Relaxed structures from a DFT study of a free-standing 1.31 nm diameter [110] nanowire of CoAl (Pm-3m); 48 atoms per repeat

They can include metastable forms, forms that only their symmetry keeps from distorting, and reference structures, such as a clean host or a free molecule. Many lattices were held, and may come from another functional.

A wire (24 Al and 24 Co atoms), relaxed in PBEsol:
48
Lattice="3.9926 0 0 0 23.9 0 0 -11.95 20.698" pbc="T F F"
Co 0 5.243 4.258
Co 1.996 6.707 4.258
Al 0 2.983 5.44
Al 1.996 8.967 5.44
Al 1.996 4.781 5.467
Al 0 7.169 5.467
Co 1.996 2.897 6.881
Co 0 5.007 6.851
Co 1.996 6.943 6.851
Co 0 9.053 6.881
Co 0 1.176 6.986
Co 1.996 10.774 6.986
Al 1.996 4.951 8.235
Al 0 6.999 8.235
Al 1.996 0.859 8.277
Al 0 3.037 8.283
Al 1.996 8.913 8.283
Al 0 11.091 8.277
Co 0 5.005 9.642
Co 1.996 6.945 9.642
Co 0 1.085 9.656
Co 1.996 3.004 9.68
Co 0 8.946 9.68
Co 1.996 10.865 9.656
Al 1.996 0.867 11.007
Al 0 3.013 11.045
Al 1.996 4.987 11.044
Al 0 6.963 11.044
Al 1.996 8.937 11.045
Al 0 11.083 11.007
Co 0 1.084 12.366
Co 1.996 3.024 12.422
Co 0 4.976 12.442
Co 1.996 6.974 12.442
Co 0 8.926 12.422
Co 1.996 10.866 12.366
Al 1.996 1.028 13.716
Al 0 10.922 13.716
Al 1.996 5.003 13.832
Al 0 6.947 13.832
Al 0 2.94 13.891
Al 1.996 9.01 13.891
Co 1.996 3.06 15.139
Co 0 8.89 15.139
Co 0 4.938 15.282
Co 1.996 7.012 15.282
Al 1.996 4.969 16.535
Al 0 6.981 16.535

A wire (24 Al and 24 Co atoms, net moment 7.8 μB), relaxed in PBEsol:
48
Lattice="3.9926 0 0 0 23.9 0 0 -11.95 20.698" pbc="T F F"
Co 0 5.24 4.153
Co 1.996 6.71 4.153
Al 0 2.997 5.454
Al 1.996 4.821 5.466
Al 0 7.129 5.466
Al 1.996 8.953 5.454
Co 1.996 2.896 6.881
Co 0 5.003 6.86
Co 1.996 6.947 6.86
Co 0 9.054 6.881
Co 0 1.159 7.006
Co 1.996 10.791 7.006
Al 1.996 4.954 8.239
Al 0 6.996 8.239
Al 1.996 0.847 8.294
Al 0 3.046 8.295
Al 1.996 8.904 8.295
Al 0 11.103 8.294
Co 0 1.08 9.656
Co 1.996 3.003 9.68
Co 0 5.008 9.657
Co 1.996 6.942 9.657
Co 0 8.947 9.68
Co 1.996 10.87 9.656
Al 1.996 0.839 11.001
Al 0 3.016 11.046
Al 1.996 4.986 11.05
Al 0 6.964 11.05
Al 1.996 8.934 11.046
Al 0 11.111 11.001
Co 0 1.091 12.357
Co 1.996 3.024 12.423
Co 0 8.926 12.422
Co 1.996 10.859 12.357
Co 0 4.976 12.45
Co 1.996 6.974 12.45
Al 1.996 1.022 13.7
Al 0 10.928 13.7
Al 1.996 5.002 13.835
Al 0 6.948 13.835
Al 0 2.944 13.887
Al 1.996 9.006 13.887
Co 1.996 3.056 15.161
Co 0 8.894 15.161
Co 0 4.939 15.282
Co 1.996 7.011 15.282
Al 1.996 4.968 16.543
Al 0 6.982 16.543
